Relaxed structures from a DFT study of the gas-phase reaction MoO2Br2 + Si(OH)(CH3)(OSiH3)2 → MoO(OSi(CH3)(OSiH3)2)(OH)Br2; second reactant: a molecular model of a silanol beside a methyl, surface modeled: a low-k organosilicate

They can include metastable forms and fragments. Learned potentials proposed many of the starting structures.

A free molecule (2 Br, 1 C, 10 H, 1 Mo, 5 O and 3 Si atoms, singlet), relaxed in ωB97X-D3(BJ):
22
pbc="F F F"
Mo -2.018 0.502 1.215
Br -1.05 -1.783 1.672
Br -2.568 2.509 -0.12
C 1.192 2.343 -0.866
H 1.887 2.879 -0.202
H 1.717 2.123 -1.809
H 0.334 2.996 -1.081
Si 0.629 0.789 -0.076
O -0.261 1.092 1.296
O 1.861 -0.195 0.244
Si 2.488 -1.256 1.344
H 2.09 -2.638 0.993
H 3.964 -1.133 1.256
H 2.037 -0.903 2.709
O -0.513 0.007 -0.98
Si -0.593 -1.407 -1.835
H 0.365 -2.409 -1.324
H -1.986 -1.911 -1.715
H -0.314 -1.109 -3.26
O -3.354 -0.422 0.338
H -3.235 -0.946 -0.467
O -2.671 0.872 2.667

The reactants' complex (2 Br, 1 C, 10 H, 1 Mo, 5 O and 3 Si atoms, singlet), relaxed in ωB97X-D3(BJ):
22
pbc="F F F"
Mo -1.008 0.022 2.603
Br 0.796 1.593 2.968
Br -3.382 0.538 2.308
O -0.505 -1.27 1.689
O -1.127 -0.589 4.137
C -0.243 2.024 -2.108
H 0.341 1.732 -2.994
H 0.165 2.97 -1.72
H -1.281 2.196 -2.432
Si -0.155 0.704 -0.828
O -1.053 1.194 0.512
H -1.97 1.44 0.334
O -0.801 -0.664 -1.4
Si -0.728 -2.302 -1.226
H 0.578 -2.693 -0.642
H -1.845 -2.771 -0.374
H -0.859 -2.894 -2.58
O 1.338 0.493 -0.278
Si 2.637 -0.266 0.374
H 3.27 -1.1 -0.68
H 3.596 0.768 0.828
H 2.236 -1.126 1.509
